Relaxed structures: amorphous SiO2/HfO2 with an oxide layer of 50% Ac and 50% Al

Each slab has the added oxide between SiO2 below and HfO2 above. Learned potentials melted, quenched and relaxed it. DFT then relaxed only its middle, for up to 12 steps.

A slab (Ac4Al4Hf24O108Si24), relaxed in r2SCAN:
164
Lattice="10.5 0 0 0 10.5 0 0 0 29" pbc="T T F"
O 2.17 0.05 5.138
O 9.89 1.242 5.097
O 4.675 0.869 5.163
O 7.197 1.579 5.34
O 4.207 8.718 5.499
O 5.341 3.475 5.618
Si 0.76 0.581 5.79
Si 3.661 10.243 5.768
Si 5.706 1.906 5.883
O 4.379 6.017 5.877
O 2.787 3.875 5.98
Si 8.631 1.666 6.09
Si 4.265 4.461 6.332
Si 4.683 7.5 6.49
O 0.191 9.733 6.497
O 0.354 4.46 6.648
O 1.183 1.843 6.716
O 8.65 3.185 6.679
O 6.298 7.531 6.751
Si 1.56 3.396 6.927
O 8.454 5.859 7.054
O 8.646 0.603 7.333
Si 9.352 4.511 7.283
O 3.704 10.429 7.393
O 5.608 1.663 7.5
Si 7.62 7.162 7.638
O 8.622 8.437 7.635
Si 9.533 9.768 7.64
O 3.813 7.754 7.846
O 4.452 4.374 7.956
Si 4.726 0.668 8.423
O 2.054 3.38 8.472
O 9.582 4.357 8.879
O 6.787 7.202 9.032
O 5.763 9.823 8.976
Si 3.266 4.322 9.068
O 10.193 10.124 9.055
Si 3.253 7.406 9.311
O 2.861 5.843 9.376
O 4.079 1.015 9.842
O 1.905 8.184 9.753
Si 6.007 8.431 9.842
O 4.516 7.811 10.306
O 3.839 3.731 10.432
Si 9.688 5.033 10.384
O 0.303 6.225 10.475
Si 10.051 10.402 10.63
O 8.368 5.901 10.768
Si 0.902 7.664 10.991
O 8.727 0.76 11.082
O 7.073 8.276 11.127
O 0.742 0.852 11.197
O 10.249 8.874 11.239
O 9.816 3.742 11.324
Si 4.427 0.531 11.388
Al 8.668 2.532 11.828
Si 7.602 6.854 11.807
O 5.441 9.908 11.801
Si 3.809 3.157 11.919
O 7.098 3.386 11.865
O 3.011 0.048 12.078
O 4.82 1.915 12.093
O 6.253 5.977 12.169
O 2.332 2.632 12.295
O 1.802 7.489 12.279
Si 1.792 1.094 12.376
Si 6.257 4.437 12.718
O 4.544 4.252 12.874
O 8.294 7.317 13.176
Ac 3.846 8.126 13.217
Ac 7.616 9.933 13.21
O 8.964 1.939 13.432
O 1.253 0.788 13.875
O 6.554 4.399 14.302
Al 10.22 1.451 14.479
O 6.023 8.511 14.497
O 4.542 6.37 14.87
O 6.498 0.614 15.006
O 3.431 2.717 15.168
Hf 4.566 4.324 15.21
O 9.319 0.234 15.343
O 2.193 7.53 15.388
O 3.755 10.231 15.418
O 0.46 2.646 15.509
O 0.715 5.387 15.592
Ac 7.622 6.534 15.552
Hf 2.538 1.152 15.952
O 9.99 7.776 15.953
O 8.919 4.296 16.089
Si 0.867 6.934 16.095
Hf 5.649 9.685 16.063
Si 0.006 4.059 16.215
Al 3.586 6.909 16.283
Ac 7.548 2.232 16.429
O 5.802 3.921 16.678
O 7.561 8.842 16.73
O 3.588 5.222 16.848
Hf 9.431 9.579 16.944
O 1.055 10.467 17.004
O 4.221 8.142 17.382
O 5.79 0.57 17.617
O 0.474 3.793 17.744
O 1.253 6.943 17.693
O 3.005 1.493 17.921
O 6.339 6.372 17.853
O 8.609 0.605 18.106
Hf 4.963 4.969 18.331
O 9.046 6.667 18.747
Hf 1.571 10.473 18.93
Hf 4.745 1.151 19.044
O 10.234 9.367 18.966
O 5.299 3.131 19.101
O 8.502 3.283 19.224
O 3.718 6.079 19.379
Hf 0.339 7.043 19.412
Hf 3.89 8.017 19.396
O 3.514 10.091 19.421
Hf 10.406 3.424 19.541
Hf 7.255 6.981 19.521
O 0.697 1.546 19.984
Al 6.922 3.281 19.966
O 5.73 8.332 19.992
O 1.739 8.492 20.049
Hf 8.672 10.478 19.992
O 6.57 5.085 20.147
O 0.704 5.176 20.15
O 6.723 1.467 20.205
O 8.105 8.724 20.201
O 4.833 3.385 21.79
O 10.084 3.379 21.786
O 4.826 6.894 21.794
O 10.077 6.889 21.787
O 4.824 10.392 21.791
O 10.074 10.389 21.784
O 2.111 3.386 21.978
O 7.36 3.387 21.978
O 2.104 6.888 21.985
O 7.352 6.889 21.988
O 2.102 10.39 21.985
O 7.351 10.388 21.986
Hf 0.989 1.638 22.27
Hf 6.239 1.639 22.273
Hf 0.995 5.134 22.269
Hf 6.244 5.136 22.274
Hf 0.989 8.639 22.271
Hf 6.237 8.64 22.279
Hf 3.576 3.386 23.372
Hf 8.828 3.384 23.369
Hf 3.575 6.889 23.376
Hf 8.827 6.886 23.371
Hf 3.572 10.39 23.375
Hf 8.825 10.387 23.371
O 4.867 1.639 23.747
O 10.118 1.633 23.744
O 4.871 5.138 23.743
O 10.122 5.133 23.737
O 10.118 8.639 23.741
O 2.425 1.642 23.8
O 7.677 1.64 23.799
O 2.431 5.136 23.798
O 7.683 5.135 23.799
O 2.425 8.639 23.798
O 4.866 8.644 23.751
O 7.678 8.638 23.801

A slab (Ac4Al4Hf24O108Si24), relaxed in r2SCAN:
164
Lattice="10.5 0 0 0 10.5 0 0 0 29" pbc="T T F"
O 2.688 8.373 5.238
O 8.114 7.74 5.335
O 5.634 8.903 5.277
O 8.917 5.226 5.57
O 0.233 7.231 5.559
O 9.83 2.774 5.782
O 2.514 5.866 5.908
Si 4.132 8.754 5.94
O 7.098 3.295 5.986
Si 9.237 6.753 5.998
O 1.936 1.716 6.058
Si 1.753 7.309 6.085
Si 7.04 8.724 6.082
O 4.581 2.198 6.247
O 4.945 4.82 6.228
Si 8.638 3.799 6.283
O 7.721 10.191 6.301
O 3.812 10.216 6.548
Si 0.407 1.832 6.609
O 10.269 0.332 6.654
Si 5.612 3.394 6.652
Si 3.354 1.25 6.759
Si 3.883 5.871 6.803
O 4.424 7.41 6.828
Si 8.854 0.055 7.413
O 9.16 6.843 7.621
O 6.888 8.104 7.603
O 1.863 7.658 7.705
O 8.757 3.938 7.91
O 0.353 2.418 8.148
O 3.043 1.366 8.327
O 8.46 1.379 8.263
O 5.71 3.415 8.256
O 3.432 5.638 8.358
Si 8.254 7.881 8.475
O 9.001 9.326 8.458
Si 9.342 2.672 8.741
Si 2.546 6.866 8.983
Si 5.512 3.796 9.785
O 3.647 7.766 9.826
Si 3.264 1.889 9.884
O 6.118 5.296 9.938
O 3.96 3.365 10.03
O 7.802 7.395 9.965
O 1.458 6.342 10.05
O 9.116 2.834 10.287
O 4.278 0.76 10.48
O 1.892 2.133 10.793
O 6.347 2.846 10.81
O 6.658 9.792 10.864
Si 7.031 6.218 10.97
O 9.876 8.911 11.224
O 8.147 5.034 11.431
Si 4.154 7.71 11.379
Al 8.056 8.899 11.357
Si 5.306 10.455 11.458
Si 8.841 3.57 11.684
Si 1.657 6.076 11.652
O 5.61 6.915 11.664
O 2.122 4.552 11.905
O 4.422 9.181 12.014
Si 1.431 3.094 12.054
O 2.912 6.994 12.169
O 10.334 3.443 12.315
O 0.21 6.285 12.338
Si 6.254 2.568 12.432
O 7.977 7.282 12.352
O 5.737 1.024 12.628
Si 10.053 9.517 12.733
O 7.891 2.798 12.792
O 8.519 10.173 12.952
Si 9.42 6.772 13.205
O 0.839 10.367 13.172
O 5.396 3.642 13.264
O 1.925 2.469 13.454
O 9.941 8.195 13.835
O 8.821 5.71 14.232
Al 1.473 0.985 14.329
Ac 6.171 6.521 14.439
O 4.024 5.782 14.861
Ac 3.77 3.414 15.14
O 2.989 0.742 15.167
Ac 8.582 3.475 15.41
Ac 8.411 10.015 15.435
O 0.267 1.295 15.605
O 2.861 8.285 15.627
O 7.104 1.493 15.848
O 6.559 4.679 15.849
O 6.635 8.434 15.767
O 1.768 5.111 15.919
Al 2.846 6.566 15.89
Al 3.353 9.855 16.142
O 4.763 10.028 17.253
O 4.955 3.098 17.431
O 10.194 3.295 17.397
O 2.248 2.962 17.536
O 4.959 6.612 17.451
O 10.111 9.911 17.474
Hf 0.839 1.415 17.596
O 10.316 6.676 17.589
O 2.185 10.126 17.558
O 7.547 3.199 17.739
O 7.488 6.62 17.684
O 2.339 6.781 17.685
O 7.378 10.121 17.741
Hf 6.329 1.477 17.757
Hf 1.008 4.9 17.793
Hf 6.196 8.321 17.781
Hf 6.226 4.918 17.858
Hf 0.882 8.363 18.054
O 9.99 1.383 19.112
Hf 3.591 3.042 19.082
Hf 3.584 10.16 19.145
O 4.77 1.311 19.213
Hf 8.922 3.184 19.187
Hf 3.698 6.611 19.163
Hf 8.86 6.613 19.151
Hf 8.813 10.107 19.17
O 4.729 4.83 19.3
O 4.725 8.41 19.293
O 10.006 4.895 19.367
O 2.212 1.342 19.549
O 2.223 4.852 19.478
O 9.994 8.381 19.498
O 7.488 1.401 19.561
O 7.468 4.904 19.599
O 2.187 8.443 19.615
O 7.455 8.376 19.558
O 3.349 3.138 21.246
O 8.601 3.131 21.248
O 3.355 6.631 21.246
O 8.604 6.633 21.246
O 3.354 10.129 21.249
O 8.603 10.13 21.248
O 0.824 3.131 21.444
O 6.074 3.132 21.442
O 0.83 6.634 21.438
O 6.079 6.633 21.445
O 0.828 10.132 21.444
O 6.078 10.131 21.44
Hf 1.94 1.382 21.733
Hf 7.192 1.382 21.732
Hf 1.943 4.883 21.73
Hf 7.191 4.882 21.732
Hf 1.947 8.383 21.732
Hf 7.196 8.382 21.733
Hf 4.604 3.132 22.83
Hf 9.854 3.131 22.832
Hf 4.609 6.632 22.832
Hf 9.861 6.632 22.828
Hf 4.611 10.13 22.83
Hf 9.858 10.13 22.832
O 3.314 1.388 23.201
O 8.563 1.383 23.205
O 3.312 4.885 23.207
O 8.564 4.885 23.203
O 3.32 8.381 23.206
O 8.57 8.383 23.206
O 0.504 1.381 23.259
O 5.754 1.38 23.255
O 0.505 4.882 23.253
O 5.753 4.881 23.256
O 0.511 8.38 23.255
O 5.761 8.383 23.258

A slab (Ac4Al4Hf24O108Si24), relaxed in r2SCAN:
164
Lattice="10.5 0 0 0 10.5 0 0 0 29" pbc="T T F"
O 8.064 9.692 5.216
O 6.904 7.275 5.457
O 8.141 2.042 5.657
O 1.685 6.778 5.727
O 9.667 7.594 5.731
O 1.143 9.414 5.721
O 4.306 6.373 5.853
Si 8.178 8.204 5.921
O 1.596 1.596 6.035
O 2.412 4.269 6.095
Si 8.206 0.493 6.211
Si 0.683 7.931 6.255
O 10.346 3.455 6.41
Si 2.838 5.842 6.381
Si 5.647 7.048 6.509
Si 0.858 0.258 6.603
O 9.749 0.4 6.725
Si 1.409 3.101 6.668
Si 8.802 3.103 6.734
O 8.108 4.556 6.909
O 5.395 8.51 7.239
O 6.993 0.261 7.306
O 7.948 8.412 7.542
O 6.148 6.028 7.658
O 0.767 7.976 7.885
O 2.857 6.079 7.975
Si 6.639 9.309 7.974
O 8.52 2.298 8.13
O 1.36 10.481 8.126
Si 7.375 5.182 8.226
O 1.627 2.932 8.255
Ac 4.713 2.257 8.627
O 4.512 10.432 8.802
Si 0.899 9.18 8.976
O 6.852 3.969 9.16
O 4.198 4.33 9.163
O 8.263 6.004 9.325
Si 8.331 3.11 9.535
Si 3.144 5.458 9.477
O 9.798 3.815 9.581
O 6.522 9.115 9.571
Si 0.901 3.479 9.669
O 2.187 8.736 9.801
O 1.7 4.822 10.01
O 10.21 9.582 9.975
Si 5.242 9.969 10.126
O 3.607 1.924 10.628
O 6.036 0.802 10.709
O 1.005 2.258 10.715
O 3.622 6.435 10.656
O 8.041 2.372 10.902
Si 8.466 6.411 10.902
O 8.465 8.007 10.96
O 4.319 9.259 11.245
Si 2.692 9.136 11.256
Si 9.398 9.237 11.328
Si 2.314 1.616 11.449
O 9.927 5.988 11.516
Si 7.31 1.129 11.642
O 2.039 0.041 11.73
O 8.407 10.451 11.725
O 7.341 5.846 11.93
Al 3.259 6.542 12.339
O 2.13 7.99 12.25
O 10.196 9.075 12.731
O 0.532 4.079 12.906
O 2.376 2.224 12.987
Si 10.322 5.525 13.035
O 2.982 4.956 13.071
O 6.892 1.335 13.155
Si 2.008 3.74 13.499
Si 7.526 6.122 13.578
O 0.841 6.533 13.832
O 4.031 7.278 13.764
Al 0.898 8.317 13.812
O 8.988 5.435 13.912
O 7.514 7.684 13.875
O 4.99 9.853 14.086
O 6.554 5.264 14.506
O 2.348 9.209 14.512
Ac 8.294 9.751 14.527
Hf 5.469 1.301 14.64
Si 3.952 8.712 14.554
O 4.908 3.121 14.679
O 1.95 3.609 15.106
O 9.835 1.287 15.29
O 10.297 8.608 15.354
Ac 1.697 1.058 15.545
Ac 2.785 5.905 15.644
O 6.978 1.787 15.87
Hf 6.157 4.01 15.934
O 4.102 0.933 16.11
O 4.166 8.235 16.098
O 4.77 5.199 16.698
Hf 8.804 1.803 16.86
O 7.956 3.827 17.231
O 8.647 10.187 17.159
O 1.272 7.026 17.307
Hf 10.149 8.416 17.38
O 0.922 10.037 17.429
O 6.018 10.11 17.639
O 10.403 3.237 17.674
O 6.493 6.995 17.653
O 5.383 3.064 17.834
O 9.251 6.468 17.782
Hf 4.993 8.286 17.926
Hf 4.585 1.106 18.026
Al 9.386 4.722 18.114
O 2.634 1.685 18.323
Al 4.459 5.029 18.415
O 2.776 4.536 18.619
O 3.784 6.788 18.675
O 3.663 9.805 18.72
O 8.206 1.609 18.869
Hf 1.371 3.12 19.092
Hf 1.825 6.526 19.123
O 8.705 8.574 19.121
Hf 7.447 10.181 19.063
Hf 6.956 3.233 19.189
Hf 7.642 6.834 19.203
Hf 1.784 10.284 19.161
O 8.267 4.817 19.506
O 0.442 4.989 19.549
O 0.904 8.388 19.544
O 0.563 1.361 19.73
O 5.815 1.373 19.699
O 5.676 4.903 19.661
O 6.117 8.47 19.704
O 1.798 3.176 21.298
O 7.054 3.173 21.306
O 1.803 6.672 21.298
O 7.054 6.666 21.303
O 1.798 10.169 21.297
O 7.048 10.175 21.305
O 4.524 3.172 21.491
O 9.774 3.176 21.502
O 4.526 6.672 21.499
O 9.775 6.676 21.494
O 4.522 10.175 21.5
O 9.768 10.172 21.489
Hf 0.384 1.422 21.778
Hf 5.639 1.424 21.789
Hf 0.389 4.926 21.783
Hf 5.641 4.921 21.786
Hf 0.388 8.426 21.779
Hf 5.636 8.423 21.786
Hf 3.051 3.172 22.882
Hf 8.302 3.173 22.892
Hf 3.05 6.671 22.885
Hf 8.304 6.672 22.887
Hf 3.048 10.172 22.884
Hf 8.302 10.171 22.886
O 1.751 1.422 23.25
O 4.193 1.427 23.31
O 7.005 1.426 23.265
O 9.446 1.418 23.306
O 1.753 4.927 23.26
O 4.195 4.918 23.305
O 7.005 4.922 23.264
O 9.448 4.927 23.311
O 1.755 8.424 23.255
O 4.196 8.421 23.31
O 7.007 8.422 23.256
O 9.449 8.425 23.307

A slab (Ac4Al4Hf24O108Si24), relaxed in r2SCAN:
164
Lattice="10.5 0 0 0 10.5 0 0 0 29" pbc="T T F"
O 3.106 8.949 5.072
O 0.48 10.253 5.101
O 5.95 8.423 5.224
O 4.925 0.256 5.553
O 8.492 9.428 5.66
O 8.967 1.576 5.802
Si 4.584 9.181 5.75
Si 1.683 9.349 5.795
O 7.892 6.78 5.898
Si 9.61 0.079 5.98
Si 7.364 8.308 6.068
O 0.907 7.991 6.189
O 6.48 2.259 6.316
O 8.209 4.13 6.492
O 10.202 5.732 6.611
Si 8.014 2.541 6.724
Si 5.309 1.259 6.757
Si 8.597 5.654 6.842
O 3.987 2.076 7.125
O 2.145 10.183 7.107
Si 0.682 6.831 7.267
O 4.511 8.769 7.344
O 10.131 0.107 7.537
O 2.105 6.207 7.639
O 7.072 8.589 7.651
O 5.833 0.377 8.02
Si 1.116 0.447 8.101
O 1.533 2.036 8.085
O 8.243 2.182 8.296
Si 3.064 2.583 8.324
Si 5.747 9.278 8.29
O 3.358 4.165 8.391
O 8.265 6.064 8.392
O 0.012 7.313 8.672
Si 2.675 5.5 8.959
O 3.933 6.452 9.339
Si 9.103 7.007 9.464
O 9.854 3.671 9.565
O 1.549 10.442 9.57
O 3.736 2.159 9.758
Si 8.836 2.399 9.772
O 5.298 8.807 9.803
O 1.501 5.208 10.039
Si 4.175 7.681 10.334
O 8.439 8.164 10.298
O 9.67 1.19 10.429
O 2.703 8.323 10.549
Si 0.067 4.694 10.566
O 7.565 2.631 10.728
O 9.548 5.964 10.732
Si 1.941 9.697 10.936
Si 3.738 2.835 11.26
O 3.794 4.509 11.387
O 2.199 2.497 11.676
O 4.693 6.983 11.697
O 0.57 9.583 11.781
Ac 6.601 0.445 11.925
O 3.019 10.431 11.927
Al 10.063 0.549 11.993
O 0.099 4.034 12.038
O 4.983 2.283 12.081
Ac 7.069 4.402 12.274
Si 4.105 5.669 12.526
Si 1.112 2.957 12.754
Ac 9.107 7.978 12.763
O 8.726 10.385 12.841
O 6.84 8.33 12.987
O 0.26 1.657 13.209
O 2.843 6.313 13.365
O 5.223 5.117 13.493
Si 3.299 10.23 13.524
O 7.506 2.463 13.586
O 4.908 10.008 13.66
O 1.826 3.771 13.921
O 8.432 5.742 13.895
O 2.473 8.897 14.038
Al 5.779 8.55 14.308
O 2.852 1.014 14.403
Si 2.959 7.422 14.572
O 4.466 7.632 15.088
Si 7.338 2.508 15.172
O 10.305 8.647 15.223
Si 8.663 5.367 15.435
O 5.782 1.987 15.492
Al 4.008 1.636 15.579
O 7.856 3.968 15.727
Hf 1.786 4.442 15.713
O 10.328 5.399 15.678
O 1.973 6.775 15.737
O 6.74 9.13 15.692
Ac 10.457 0.495 15.762
O 7.992 1.205 15.95
Al 6.295 0.314 16.244
O 3.424 3.178 16.23
O 0.692 2.922 16.334
O 4.451 0.106 16.387
O 8.434 6.729 16.407
Hf 0.037 7.287 16.564
Hf 7.383 8.331 17.572
O 2.173 9.992 17.622
O 9.152 9.326 17.718
O 2.052 4.766 17.826
O 5.461 4.864 17.827
Hf 4.051 9.133 17.904
O 6.317 10.174 17.908
O 9.325 4.212 18.067
Hf 3.966 3.615 18.193
O 5.524 7.704 18.229
Hf 0.495 3.214 18.316
O 0.071 1.252 18.415
O 5.052 2.096 18.614
O 0.216 6.795 18.584
O 2.975 7.555 18.682
O 2.341 2.388 19.016
O 7.748 6.919 18.987
Hf 1.997 0.447 19.337
Hf 9.175 0.049 19.407
O 7.918 1.609 19.364
Hf 9.131 5.541 19.445
Hf 5.881 5.931 19.355
Hf 2.042 6.072 19.428
Hf 6.176 0.837 19.563
O 3.956 10.079 19.687
O 3.883 4.908 19.884
O 0.503 4.559 20.006
O 7.365 4.66 20.023
O 7.462 9.608 20.012
O 0.479 9.797 20.039
O 2.204 0.539 21.597
O 5.706 0.539 21.6
O 9.206 0.54 21.6
O 2.207 5.791 21.606
O 5.706 5.787 21.603
O 9.209 5.791 21.603
O 2.209 3.264 21.795
O 5.708 3.26 21.797
O 9.209 3.264 21.8
O 2.209 8.512 21.798
O 5.709 8.51 21.795
O 9.207 8.512 21.797
Hf 0.458 4.379 22.088
Hf 3.959 4.378 22.085
Hf 7.459 4.376 22.085
Hf 0.457 9.627 22.081
Hf 3.96 9.625 22.08
Hf 7.459 9.627 22.084
Hf 2.208 1.789 23.183
Hf 5.707 1.788 23.186
Hf 9.208 1.789 23.186
Hf 2.207 7.041 23.191
Hf 5.708 7.039 23.187
Hf 9.207 7.04 23.188
O 0.458 0.494 23.553
O 3.958 0.493 23.551
O 7.459 0.493 23.558
O 0.461 2.934 23.61
O 3.958 2.935 23.611
O 7.457 2.934 23.612
O 0.457 5.745 23.561
O 3.959 5.744 23.559
O 7.458 5.744 23.556
O 0.457 8.188 23.61
O 3.959 8.186 23.611
O 7.456 8.185 23.611

A slab (Ac4Al4Hf24O108Si24), relaxed in r2SCAN:
164
Lattice="10.5 0 0 0 10.5 0 0 0 29" pbc="T T F"
O 5.563 3.87 5.135
O 8.309 4.967 5.149
O 2.836 3.386 5.369
O 0.028 6.51 5.408
O 0.514 9.245 5.524
O 0.252 3.848 5.632
O 1.137 1.319 5.827
Si 7.028 4.199 5.837
Si 9.777 5.136 5.871
O 6.629 0.207 6.029
O 9.182 0.542 6.048
O 7.637 2.713 6.045
Si 4.324 3.213 6.011
O 4.456 1.588 6.139
Si 1.472 2.885 6.105
Si 0.607 7.782 6.238
O 4.326 9.26 6.188
Si 0.201 0.11 6.359
Si 7.81 1.194 6.545
Si 5.103 0.162 6.581
O 2.194 7.564 6.557
O 6.644 5.121 7.132
Si 3.623 8.075 7.127
O 4.559 6.758 7.341
O 4.365 4.037 7.433
O 9.522 5.233 7.458
O 10.154 7.907 7.562
O 1.792 2.909 7.697
Si 5.218 5.362 7.9
O 0.399 10.289 7.981
O 7.838 1.337 8.146
O 5.194 0.178 8.189
O 3.38 8.829 8.553
Si 10.381 8.952 8.794
Si 9.593 4.679 8.979
O 8.328 3.697 9.182
Si 1.836 3.142 9.279
Si 4.453 9.762 9.299
Si 7.489 2.329 9.455
O 0.509 4.046 9.479
O 5.422 5.706 9.45
O 5.869 2.706 9.727
O 3.299 3.728 9.739
O 9.144 9.383 9.735
O 0.772 8.024 9.829
O 9.513 5.971 9.938
O 5.598 8.88 10.019
O 1.625 1.759 10.123
O 3.643 0.068 10.399
Si 4.597 3.208 10.697
Si 0.054 6.866 10.775
O 8.077 1.756 10.873
Si 5.021 5.982 10.989
Si 2.704 1.13 11.154
O 3.644 6.805 11.241
Si 9.137 9.14 11.352
Si 6.148 8.572 11.489
O 5.029 4.496 11.608
O 1.177 6.086 11.642
O 3.684 2.281 11.672
O 6.137 6.947 11.729
O 7.588 9.223 11.726
O 9.573 7.644 11.798
O 10.192 10.08 12.124
O 5.935 1.848 12.309
Si 2.421 6.91 12.341
Si 7.556 2.018 12.421
O 2.092 0.5 12.492
O 1.869 8.436 12.51
O 5.307 9.27 12.682
Si 1.073 9.796 12.968
O 8.068 3.356 13.127
Al 5.862 0.377 13.248
O 7.716 0.703 13.435
O 2.9 6.302 13.745
O 0.943 9.993 14.528
Al 7.737 4.222 14.614
Ac 5.284 7.354 14.705
O 6.078 4.99 14.79
O 5.358 0.28 14.877
O 8.915 5.453 14.975
Ac 1.246 5.296 15.455
Ac 2.924 0.361 15.555
Ac 7.653 0.259 15.832
O 7.477 8.08 15.754
O 3.93 3.02 15.947
O 7.154 2.965 15.868
O 0.378 3.183 15.927
Al 5.506 3.743 15.89
Al 8.846 6.939 15.857
O 0.017 7.463 15.946
O 3.741 8.508 15.963
O 2.108 1.614 17.616
O 8.918 1.562 17.596
O 5.563 4.253 17.644
O 8.769 6.769 17.645
O 2.062 6.872 17.619
O 5.474 6.954 17.61
O 8.981 9.371 17.72
O 1.938 9.462 17.699
O 5.712 9.534 17.713
O 5.565 1.729 17.769
Hf 0.233 2.872 17.835
O 2.011 4.218 17.761
O 9.007 4.104 17.868
Hf 0.324 8.113 17.87
Hf 3.736 8.121 17.947
Hf 3.722 2.865 18.041
Hf 7.325 2.872 18.124
Hf 7.19 8.086 18.109
Hf 9.063 0.227 19.275
Hf 1.992 0.276 19.273
Hf 5.535 0.307 19.281
Hf 1.986 5.538 19.286
Hf 8.998 5.492 19.3
Hf 5.47 5.559 19.264
O 0.216 6.674 19.321
O 0.264 1.383 19.367
O 3.749 1.392 19.5
O 7.326 1.389 19.544
O 3.753 6.649 19.477
O 7.191 6.654 19.563
O 3.781 9.373 19.628
O 3.804 4.129 19.688
O 7.205 4.133 19.73
O 0.283 4.159 19.713
O 0.26 9.359 19.692
O 7.292 9.352 19.739
O 2.008 0.015 21.381
O 5.513 0.012 21.38
O 9.011 0.016 21.381
O 2.017 5.265 21.394
O 5.516 5.264 21.394
O 9.018 5.269 21.4
O 2.012 2.738 21.585
O 5.515 2.737 21.582
O 9.014 2.742 21.589
O 2.016 7.985 21.578
O 5.514 7.983 21.578
O 9.015 7.988 21.586
Hf 0.265 3.856 21.882
Hf 3.764 3.853 21.874
Hf 7.264 3.856 21.879
Hf 0.266 9.104 21.862
Hf 3.765 9.102 21.86
Hf 7.264 9.101 21.864
Hf 2.011 1.263 22.969
Hf 5.513 1.263 22.967
Hf 9.011 1.263 22.97
Hf 2.018 6.519 22.976
Hf 5.515 6.517 22.977
Hf 9.017 6.52 22.982
O 3.768 5.222 23.349
O 0.26 10.469 23.337
O 3.763 10.47 23.332
O 7.261 10.469 23.337
O 0.262 2.41 23.403
O 3.762 2.411 23.398
O 7.261 2.41 23.401
O 0.273 5.223 23.357
O 7.265 5.222 23.354
O 0.269 7.666 23.396
O 3.766 7.667 23.397
O 7.263 7.665 23.398

A slab (Ac4Al4Hf24O108Si24), relaxed in r2SCAN:
164
Lattice="10.5 0 0 0 10.5 0 0 0 29" pbc="T T F"
O 8.124 0.929 5.158
O 7.974 6.078 5.302
O 0.269 1.223 5.43
O 9.106 3.44 5.359
O 7.489 8.835 5.375
O 5.513 0.102 5.471
Si 9.298 1.867 5.796
Si 7.098 10.354 5.82
O 2.879 0.58 5.97
O 4.642 2.486 6.063
Si 8.251 4.642 6.08
O 5.643 7.14 6.095
Si 7.268 7.373 6.055
O 1.047 9.253 6.235
O 6.774 4.021 6.28
O 4.247 4.987 6.317
Si 1.318 0.357 6.35
Si 4.408 0.924 6.354
O 2.831 7.26 6.414
Si 5.257 3.793 6.749
Si 4.265 6.544 6.737
Si 1.547 7.996 7.141
O 7.22 0.104 7.432
O 9.171 1.807 7.416
O 0.276 7.023 7.423
O 9.016 5.047 7.47
O 8.074 7.434 7.489
O 4.71 0.629 7.944
O 1.049 0.831 7.887
Si 9.333 6.546 8.044
O 5.75 8.758 8.248
O 5.366 3.629 8.362
O 4.401 6.579 8.359
O 2.059 8.61 8.548
Si 6.03 10.327 8.485
Si 10.263 1.562 8.569
O 2.837 3.448 8.922
O 0.252 2.912 9.28
Si 5.093 7.693 9.262
O 9.549 0.533 9.567
Si 4.367 3.405 9.622
O 9.38 6.585 9.674
O 6.441 0.178 9.982
Si 1.569 3.521 10.021
Si 2.569 8.957 10.009
O 2.516 0.045 10.162
O 4.096 8.496 10.233
O 4.378 1.888 10.338
O 6.172 7.07 10.268
O 4.895 4.316 10.823
O 1.156 4.741 10.936
O 9.345 8.864 10.947
Si 3.105 1.231 11.067
Si 9.313 7.266 11.144
O 1.737 8.146 11.097
Si 9.572 10.47 11.062
O 2.032 2.438 11.228
Si 6.747 0.101 11.555
O 0.322 0.501 11.844
O 8.261 0.549 11.832
Si 6.5 7.488 11.782
O 7.957 6.806 11.95
O 6.493 9.077 12.056
O 10.402 6.882 12.282
O 5.888 1.091 12.477
O 3.187 0.555 12.583
Ac 6.385 3.771 12.589
Si 1.266 7.754 12.584
O 5.498 6.844 12.886
Al 1.416 0.235 13.136
Ac 0.649 3.964 13.234
O 2.168 6.677 13.386
O 1.179 9.066 13.478
O 8.796 3.449 13.634
O 4.721 3.093 14.043
Hf 4.79 0.431 14.105
O 1.211 1.548 14.225
Si 5.21 7.348 14.432
O 4.856 8.951 14.533
Si 2.374 6.652 15.032
O 4.033 6.437 15.083
O 6.21 1.196 15.295
O 6.527 6.932 15.255
O 1.464 5.343 15.374
O 3.568 0.978 15.61
Ac 8.575 2.207 15.684
Hf 4.901 2.765 15.945
O 2.125 7.965 15.88
Al 1.243 1.413 15.991
O 10.359 0.234 16.184
O 0.47 3.02 16.165
O 6.693 3.792 16.308
O 3.237 3.755 16.597
Al 1.504 4.279 16.851
Al 6.402 6.607 16.928
Ac 3.429 9.361 17.247
O 1.741 0.784 17.725
O 5.832 8.085 17.692
O 7.856 6.035 17.779
O 8.418 0.54 18.023
O 5.255 5.622 18.011
O 2.053 5.727 17.959
Hf 10.345 10.017 18.014
O 5.42 0.232 18.13
O 5.15 2.974 18.136
O 8.738 3.225 18.268
Hf 6.951 4.165 18.359
O 8.904 8.554 18.421
Hf 7.017 9.572 18.548
O 1.594 3.409 18.56
Hf 3.533 4.282 18.597
O 1.125 8.601 18.601
O 3.592 8.051 19.374
Hf 1.782 6.949 19.486
Hf 8.566 6.875 19.542
Hf 5.158 1.567 19.64
Hf 1.895 1.705 19.575
Hf 8.528 1.783 19.621
Hf 5.212 7.013 19.634
O 10.448 0.741 19.845
O 6.838 2.843 19.938
O 3.416 0.394 20.046
O 3.551 2.868 20.022
O 10.401 6.13 19.991
O 6.9 8.159 20.009
O 6.989 5.551 20.088
O 3.544 5.655 20.137
O 6.995 0.359 20.151
O 1.707 1.599 21.746
O 5.206 1.606 21.742
O 8.707 1.606 21.744
O 1.71 6.849 21.75
O 5.207 6.858 21.747
O 8.706 6.859 21.75
O 1.709 4.323 21.94
O 5.208 4.331 21.943
O 8.711 4.333 21.938
O 1.707 9.573 21.931
O 5.208 9.58 21.945
O 8.706 9.58 21.943
Hf 3.456 0.193 22.224
Hf 6.957 0.197 22.23
Hf 10.458 0.196 22.225
Hf 3.457 5.445 22.232
Hf 6.959 5.449 22.228
Hf 10.461 5.447 22.231
Hf 1.707 2.856 23.331
Hf 5.206 2.858 23.328
Hf 8.708 2.862 23.327
Hf 1.707 8.111 23.329
Hf 5.207 8.108 23.334
Hf 8.707 8.112 23.334
O 3.456 1.563 23.696
O 6.954 1.568 23.699
O 10.456 1.566 23.698
O 3.46 6.816 23.704
O 6.955 6.818 23.702
O 10.458 6.818 23.703
O 3.455 4.005 23.76
O 6.96 4.009 23.753
O 10.458 4.008 23.757
O 3.452 9.258 23.755
O 6.958 9.26 23.762
O 10.461 9.26 23.754
